Relaxed crystal structures

Nb3Ge2 (P63/mcm), relaxed in r2SCAN:
{"group": "P6_3/mcm", "cell": {"a": 7.754, "c": 16.12}, "sites": [["Nb", "4d", "1/3", "2/3", 0], ["Nb", "8h", "1/3", "2/3", 0.1659], ["Nb", "12k", 0.2646, 0, 0.0915], ["Nb", "6g", 0.7703, 0, 0.25], ["Ge", "12k", 0.6123, 0, 0.0841], ["Ge", "6g", 0.4023, 0, 0.25], ["Ge", "2b", 0, 0, 0]]}
